Relaxed structures from a DFT study of B2H6 adsorbed on amorphous SiO2 with 4.1 OH per nm²

They can include metastable forms and reference structures, such as a clean host or a free molecule. Learned potentials proposed many of the starting structures, and made any amorphous part.

A slab (B2H18O60Si29), relaxed in r2SCAN+rVV10 with the first 34 atoms held:
109
Lattice="12.0481 0 0 -0.1842 12.0409 0 0 0 32" pbc="T T F"
H 6.495 8.504 5
H 1.397 2.37 5.221
H 5.891 4.253 5.189
H 11.44 11.547 5.236
O 0.269 11.591 5.618
O 0.771 2.226 5.933
O 8.161 3.645 6.092
H 10.633 4.226 6.212
Si 6.606 3.958 6.436
Si 6.571 8.685 6.449
Si 0.771 0.764 6.654
O 7.192 10.182 6.744
H 2.94 4.14 6.884
Si 9.444 3.98 7.027
O 5.941 2.668 7.147
O 7.549 7.546 7.092
O 5.076 8.57 7.086
O 2.237 0.405 7.21
O 6.488 5.182 7.481
O 9.145 0.083 7.704
O 11.695 0.874 7.784
O 9.067 5.368 7.81
O 3.884 10.753 7.875
O 9.703 2.679 7.951
Si 7.654 6.183 7.968
Si 7.948 10.878 8
Si 3.326 0.06 8.346
Si 10.2 1.178 8.301
Si 4.285 9.267 8.312
O 8.806 9.659 8.647
O 2.967 8.441 8.835
O 6.863 11.426 9.101
O 5.329 9.28 9.562
O 2.308 11.819 9.685
Si 3.018 4.293 8.328
O 3.003 5.888 8.464
O 4.47 1.166 8.661
Si 5.368 2.515 8.67
O 4.389 3.75 8.987
O 1.812 3.575 9.144
O 7.321 6.418 9.536
Si 2.847 7.02 9.573
O 6.531 2.619 9.809
O 10.352 1.096 9.902
Si 9.196 9.471 10.215
O 1.404 6.788 10.282
O 11.729 3.282 10.537
O 10.681 9.993 10.504
O 4.133 7.028 10.576
Si 1.296 3.308 10.657
O 9 7.958 10.714
Si 7.107 11.491 10.704
O 9.043 3.18 10.777
Si 10.454 2.367 10.91
Si 4.961 8.4 10.911
O 7.969 0.86 11.038
Si 7.61 2.433 11.012
Si 7.655 7.079 10.966
Si 2.009 0.277 11.142
O 8.177 10.359 11.103
O 1.939 1.913 11.225
O 0.335 11.776 11.376
O 6.406 7.994 11.491
O 1.698 4.568 11.629
Si 1.185 6.118 11.75
O 5.864 11.324 11.725
O 3.968 9.257 11.848
Si 11.423 10.571 11.817
O 7.944 6.045 12.167
O 2.769 11.623 12.266
O 10.741 1.835 12.399
O 11.729 6.124 12.371
O 0.222 9.31 12.373
O 7.13 2.757 12.521
O 1.972 7.177 12.712
O 10.362 11.226 12.881
Si 3.375 10.278 12.956
Si 1.178 8.453 13.37
Si 5.96 11.273 13.377
Si 10.315 0.709 13.47
H 8.013 10.385 13.453
H 3.971 2.943 13.579
Si 8.253 6.446 13.726
O 9.717 7.175 13.75
O 8.764 0.965 13.823
O 7.142 10.253 13.846
Si 7.386 1.857 13.879
H 1.952 2.902 13.91
Si 11.21 6.598 13.859
O 2.284 9.503 13.882
O 4.579 10.675 13.938
O 6.245 0.719 13.956
H 7.034 8.315 14.136
B 3.153 2.56 14.351
O 7.126 7.381 14.374
O 0.166 7.754 14.434
H 2.014 4.832 14.553
O 8.373 5.089 14.616
O 11.291 0.95 14.739
H 3.11 1.438 14.736
B 1.97 3.703 14.936
H 9.276 4.922 14.934
O 11.113 5.331 14.878
H 7.54 3.702 15.07
H 11.899 4.827 15.115
O 7.277 2.767 15.183
H 3.138 3.37 15.406
H 11.225 0.374 15.502
H 1.128 3.346 15.704

A slab (B2H18O60Si29), relaxed in r2SCAN+rVV10 with the first 34 atoms held:
109
Lattice="12.0481 0 0 -0.1842 12.0409 0 0 0 32" pbc="T T F"
H 6.495 8.504 5
H 1.397 2.37 5.221
H 5.891 4.253 5.189
H 11.44 11.547 5.236
O 0.269 11.591 5.618
O 0.771 2.226 5.933
O 8.161 3.645 6.092
H 10.633 4.226 6.212
Si 6.606 3.958 6.436
Si 6.571 8.685 6.449
Si 0.771 0.764 6.654
O 7.192 10.182 6.744
H 2.94 4.14 6.884
Si 9.444 3.98 7.027
O 5.941 2.668 7.147
O 7.549 7.546 7.092
O 5.076 8.57 7.086
O 2.237 0.405 7.21
O 6.488 5.182 7.481
O 9.145 0.083 7.704
O 11.695 0.874 7.784
O 9.067 5.368 7.81
O 3.884 10.753 7.875
O 9.703 2.679 7.951
Si 7.654 6.183 7.968
Si 7.948 10.878 8
Si 3.326 0.06 8.346
Si 10.2 1.178 8.301
Si 4.285 9.267 8.312
O 8.806 9.659 8.647
O 2.967 8.441 8.835
O 6.863 11.426 9.101
O 5.329 9.28 9.562
O 2.308 11.819 9.685
Si 3.017 4.293 8.33
O 3.004 5.888 8.465
O 4.47 1.165 8.661
Si 5.368 2.514 8.669
O 4.387 3.748 8.989
O 1.81 3.577 9.148
O 7.32 6.418 9.535
Si 2.849 7.021 9.575
O 6.533 2.619 9.807
O 10.348 1.091 9.902
Si 9.199 9.47 10.213
O 1.405 6.787 10.284
O 11.728 3.271 10.545
O 10.688 9.988 10.496
O 4.134 7.029 10.577
Si 1.295 3.306 10.66
O 9.001 7.957 10.712
Si 7.109 11.488 10.705
O 9.044 3.176 10.78
Si 10.452 2.356 10.918
Si 4.961 8.401 10.911
O 7.962 0.86 11.047
Si 7.609 2.434 11.012
Si 7.655 7.081 10.965
Si 2.013 0.277 11.143
O 8.184 10.361 11.101
O 1.945 1.914 11.229
O 0.337 11.778 11.372
O 6.408 7.997 11.489
O 1.69 4.568 11.635
O 5.866 11.315 11.724
Si 1.181 6.12 11.752
O 3.968 9.257 11.849
Si 11.428 10.569 11.809
O 7.94 6.048 12.168
O 2.771 11.622 12.266
O 10.735 1.821 12.407
O 11.722 6.132 12.367
O 0.23 9.311 12.365
O 7.125 2.767 12.519
O 1.969 7.175 12.718
O 10.361 11.223 12.864
Si 3.376 10.277 12.959
Si 1.179 8.457 13.371
Si 5.962 11.273 13.376
Si 10.308 0.685 13.479
H 8.026 10.402 13.495
H 4.004 3.07 13.57
Si 8.243 6.459 13.725
O 9.708 7.183 13.747
O 8.768 0.993 13.84
H 1.982 2.922 13.846
O 6.246 0.724 13.945
Si 7.38 1.868 13.876
Si 11.202 6.611 13.853
O 2.289 9.501 13.884
O 7.143 10.257 13.855
O 4.581 10.677 13.938
H 7.034 8.335 14.137
B 3.189 2.605 14.297
O 7.115 7.396 14.366
O 0.161 7.762 14.431
H 3.184 1.462 14.616
H 1.95 4.812 14.596
O 8.36 5.105 14.622
O 11.264 0.748 14.782
B 1.945 3.661 14.914
O 11.116 5.342 14.875
H 9.259 4.947 14.952
H 7.518 3.719 15.062
H 11.929 4.887 15.123
O 7.27 2.78 15.18
H 3.111 3.35 15.398
H 11.075 1.395 15.463
H 1.1 3.232 15.641

A slab (B2H18O60Si29), relaxed in r2SCAN+rVV10 with the first 34 atoms held:
109
Lattice="12.0481 0 0 -0.1842 12.0409 0 0 0 32" pbc="T T F"
H 6.495 8.504 5
H 1.397 2.37 5.221
H 5.891 4.253 5.189
H 11.44 11.547 5.236
O 0.269 11.591 5.618
O 0.771 2.226 5.933
O 8.161 3.645 6.092
H 10.633 4.226 6.212
Si 6.606 3.958 6.436
Si 6.571 8.685 6.449
Si 0.771 0.764 6.654
O 7.192 10.182 6.744
H 2.94 4.14 6.884
Si 9.444 3.98 7.027
O 5.941 2.668 7.147
O 7.549 7.546 7.092
O 5.076 8.57 7.086
O 2.237 0.405 7.21
O 6.488 5.182 7.481
O 9.145 0.083 7.704
O 11.695 0.874 7.784
O 9.067 5.368 7.81
O 3.884 10.753 7.875
O 9.703 2.679 7.951
Si 7.654 6.183 7.968
Si 7.948 10.878 8
Si 3.326 0.06 8.346
Si 10.2 1.178 8.301
Si 4.285 9.267 8.312
O 8.806 9.659 8.647
O 2.967 8.441 8.835
O 6.863 11.426 9.101
O 5.329 9.28 9.562
O 2.308 11.819 9.685
Si 3.016 4.293 8.33
O 3.003 5.888 8.465
O 4.47 1.165 8.66
Si 5.367 2.514 8.669
O 4.387 3.748 8.988
O 1.81 3.578 9.149
O 7.32 6.418 9.536
Si 2.848 7.021 9.574
O 6.533 2.619 9.806
O 10.349 1.091 9.902
Si 9.199 9.47 10.214
O 1.405 6.787 10.284
O 11.729 3.271 10.548
O 10.687 9.988 10.497
O 4.134 7.028 10.576
Si 1.296 3.306 10.662
O 9 7.957 10.713
Si 7.108 11.488 10.705
O 9.044 3.175 10.783
Si 10.453 2.356 10.919
Si 4.961 8.401 10.911
O 7.962 0.86 11.047
Si 7.608 2.434 11.012
Si 7.655 7.081 10.965
Si 2.012 0.276 11.143
O 8.182 10.361 11.102
O 1.944 1.913 11.229
O 0.338 11.775 11.374
O 6.407 7.996 11.49
O 1.692 4.568 11.636
O 5.865 11.316 11.725
Si 1.181 6.12 11.751
O 3.967 9.256 11.849
Si 11.427 10.568 11.811
O 7.939 6.047 12.168
O 2.772 11.623 12.266
O 10.735 1.819 12.408
O 11.722 6.131 12.367
O 0.226 9.309 12.368
O 7.12 2.767 12.518
O 1.969 7.174 12.718
O 10.36 11.223 12.866
Si 3.376 10.277 12.958
Si 1.177 8.456 13.372
Si 5.96 11.273 13.377
Si 10.304 0.686 13.48
H 8.025 10.401 13.493
H 3.956 2.934 13.615
Si 8.244 6.457 13.725
O 9.709 7.18 13.747
O 8.764 0.995 13.838
O 6.242 0.723 13.947
Si 7.375 1.869 13.875
H 1.931 2.864 13.898
Si 11.203 6.608 13.853
O 2.287 9.501 13.883
O 7.143 10.259 13.856
O 4.581 10.674 13.938
H 7.034 8.332 14.141
B 3.128 2.517 14.356
O 7.117 7.393 14.369
O 0.162 7.757 14.432
H 1.955 4.77 14.606
O 8.361 5.101 14.621
H 3.086 1.385 14.707
O 11.253 0.75 14.787
O 11.116 5.337 14.872
B 1.919 3.628 14.951
H 9.261 4.944 14.951
H 7.516 3.717 15.063
H 11.927 4.887 15.134
O 7.262 2.78 15.18
H 3.08 3.297 15.435
H 11.05 1.383 15.477
H 1.066 3.239 15.692

A slab (B2H18O60Si29), relaxed in r2SCAN+rVV10 with the first 34 atoms held:
109
Lattice="12.0481 0 0 -0.1842 12.0409 0 0 0 32" pbc="T T F"
H 6.495 8.504 5
H 1.397 2.37 5.221
H 5.891 4.253 5.189
H 11.44 11.547 5.236
O 0.269 11.591 5.618
O 0.771 2.226 5.933
O 8.161 3.645 6.092
H 10.633 4.226 6.212
Si 6.606 3.958 6.436
Si 6.571 8.685 6.449
Si 0.771 0.764 6.654
O 7.192 10.182 6.744
H 2.94 4.14 6.884
Si 9.444 3.98 7.027
O 5.941 2.668 7.147
O 7.549 7.546 7.092
O 5.076 8.57 7.086
O 2.237 0.405 7.21
O 6.488 5.182 7.481
O 9.145 0.083 7.704
O 11.695 0.874 7.784
O 9.067 5.368 7.81
O 3.884 10.753 7.875
O 9.703 2.679 7.951
Si 7.654 6.183 7.968
Si 7.948 10.878 8
Si 3.326 0.06 8.346
Si 10.2 1.178 8.301
Si 4.285 9.267 8.312
O 8.806 9.659 8.647
O 2.967 8.441 8.835
O 6.863 11.426 9.101
O 5.329 9.28 9.562
O 2.308 11.819 9.685
Si 3.017 4.293 8.329
O 3.004 5.888 8.464
O 4.47 1.165 8.66
Si 5.368 2.514 8.669
O 4.387 3.748 8.988
O 1.811 3.578 9.149
O 7.32 6.418 9.536
Si 2.849 7.02 9.574
O 6.533 2.619 9.807
O 10.349 1.091 9.902
Si 9.199 9.47 10.214
O 1.405 6.786 10.283
O 11.729 3.271 10.547
O 10.687 9.988 10.497
O 4.134 7.028 10.576
Si 1.296 3.306 10.661
O 9 7.957 10.713
Si 7.108 11.489 10.705
O 9.044 3.176 10.782
Si 10.453 2.356 10.918
Si 4.961 8.401 10.911
O 7.963 0.86 11.047
Si 7.608 2.434 11.012
Si 7.655 7.081 10.965
Si 2.012 0.276 11.143
O 8.182 10.361 11.101
O 1.945 1.913 11.229
O 0.337 11.777 11.373
O 6.407 7.996 11.49
O 1.692 4.568 11.636
O 5.865 11.316 11.725
Si 1.181 6.12 11.751
O 3.967 9.256 11.849
Si 11.427 10.569 11.81
O 7.939 6.047 12.168
O 2.771 11.622 12.266
O 10.734 1.82 12.407
O 11.722 6.131 12.366
O 0.228 9.311 12.367
O 7.122 2.767 12.518
O 1.969 7.175 12.717
O 10.36 11.223 12.865
Si 3.376 10.277 12.958
Si 1.178 8.456 13.371
Si 5.961 11.274 13.377
Si 10.305 0.686 13.479
H 8.026 10.402 13.496
H 3.981 2.966 13.61
Si 8.244 6.457 13.725
O 9.709 7.18 13.747
O 8.765 0.995 13.839
O 6.242 0.724 13.946
Si 7.376 1.869 13.875
H 1.956 2.888 13.879
Si 11.203 6.608 13.852
O 2.288 9.501 13.883
O 7.143 10.259 13.856
O 4.581 10.675 13.938
H 7.034 8.332 14.14
B 3.15 2.54 14.342
O 7.117 7.394 14.368
O 0.162 7.758 14.431
H 1.966 4.787 14.604
O 8.361 5.102 14.621
H 3.11 1.405 14.684
O 11.256 0.749 14.785
B 1.933 3.641 14.938
O 11.117 5.336 14.871
H 9.261 4.945 14.951
H 7.518 3.717 15.063
H 11.928 4.887 15.131
O 7.263 2.78 15.18
H 3.092 3.312 15.427
H 11.058 1.387 15.472
H 1.077 3.243 15.67
